Relaxed structures: In0.3125Ga0.6875As0.125Sb0.875/AlAs0.5Sb0.5 on GaSb(001)

Each layer is strained to the substrate's lattice, and an alloy is one quasirandom cell.

A superlattice of the two layers (Al24As17Ga15In9Sb31), relaxed in r2SCAN:
96
Lattice="8.6394 0 0 0 8.6394 0 0 0 35.9058" pbc="T T T"
Ga 8.601 4.357 0.612
Ga 4.375 0.07 0.721
Ga 4.354 4.24 0.695
In 8.586 8.607 0.694
Sb 2.134 4.329 2.113
Sb 2.252 8.627 2.244
Sb 6.5 4.401 2.266
Sb 6.386 8.54 2.399
In 2.114 2.202 3.878
In 2.249 6.429 3.946
In 6.521 2.181 3.95
Ga 6.39 6.442 4.005
As 4.39 6.39 5.502
Sb 4.291 2.255 5.572
Sb 8.58 6.485 5.566
Sb 0.029 2.128 5.701
Ga 4.326 4.434 7.014
Ga 8.632 4.341 7.117
In 4.247 8.539 7.089
Ga 0.085 8.593 7.209
Sb 6.445 4.343 8.6
Sb 2.19 4.358 8.58
As 2.096 8.611 8.679
Sb 6.547 8.624 8.704
Ga 2.164 2.097 10.068
Ga 2.152 6.551 10.085
Ga 6.46 2.193 10.153
Ga 6.469 6.452 10.179
Sb 0.002 2.248 11.65
Sb 0.016 6.408 11.623
Sb 4.304 2.143 11.681
Sb 4.288 6.497 11.656
Ga 4.304 4.338 13.193
Ga 4.317 8.621 13.222
Ga 0.001 4.361 13.258
In 8.622 8.619 13.286
Sb 2.181 4.356 14.752
Sb 6.439 4.43 14.784
Sb 2.272 8.61 14.848
Sb 6.348 8.523 14.875
In 6.433 2.17 16.415
In 2.204 2.194 16.479
Ga 6.352 6.469 16.531
In 2.286 6.45 16.602
Sb 8.612 2.143 18.121
Sb 8.526 6.484 18.071
Sb 4.348 2.171 18.231
As 4.445 6.477 18.157
Al 8.515 4.319 19.604
Al 4.454 4.445 19.6
Al 4.358 8.528 19.622
Al 8.614 8.628 19.655
As 2.162 8.61 20.947
Sb 2.159 4.349 21.004
As 6.49 4.327 21.036
As 6.486 8.626 20.994
Al 6.476 2.139 22.332
Al 6.57 6.493 22.322
Al 2.172 2.034 22.386
Al 2.058 6.609 22.413
As 4.349 2.107 23.704
As 8.619 2.121 23.673
Sb 4.345 6.508 23.8
As 8.603 6.523 23.75
Al 8.634 4.302 24.984
Al 8.539 0.026 25.091
Al 4.324 4.167 25.113
Al 4.443 0.132 25.222
Sb 2.128 0.045 26.59
As 6.535 0.057 26.578
Sb 2.118 4.269 26.596
Sb 6.522 4.282 26.599
Al 6.498 6.618 27.96
Al 6.604 2.039 28.084
Al 2.156 6.484 28.078
Al 2.022 2.147 28.203
Sb 4.352 2.113 29.549
As 8.592 2.11 29.588
Sb 4.366 6.53 29.563
Sb 8.605 6.511 29.583
Al 8.517 4.192 30.955
Al 4.465 4.307 31.022
Al 8.63 0.111 31.081
Al 4.325 0.018 31.18
Sb 2.155 4.279 32.379
As 6.509 4.273 32.425
As 6.514 0.038 32.456
As 2.122 0.055 32.467
Al 6.581 6.469 33.681
Al 6.484 2.162 33.824
Al 2.046 6.563 33.76
Al 2.165 2.094 33.924
As 8.607 6.412 35.086
Sb 4.34 6.489 35.143
As 4.366 2.14 35.212
As 8.603 2.232 35.166
